Relaxed surfaces of TiAl8C7 (R-3m)

Miller indices refer to the conventional cell with roughly a = 3.3 Å, c = 57.2 Å. A slab's termination, or an adsorbate's site, needn't be the most stable one. Unless it was free, the lattice is the bulk crystal's, which may come from another functional.

A (0001) slab (8 Al, 7 C and 1 Ti atoms), relaxed in r2SCAN with the first 8 atoms held:
16
Lattice="3.3065 0 0 -1.6533 2.8635 0 0 0 31.902" pbc="T T F"
Al 0 1.909 11.606
C 0 1.909 13.521
Al 0 0 13.868
Al 0 1.909 15.707
C 0 0 16.034
Al 0 0 17.961
C 0 1.909 18.875
Ti 1.653 0.955 20.129
Al 0 0 7.438
C 1.653 0.955 7.67
Al 1.653 0.955 9.609
C 0 0 10.609
C 0 0 21.386
Al 0 1.909 22.3
C 0 1.909 24.253
Al 0 0 24.467
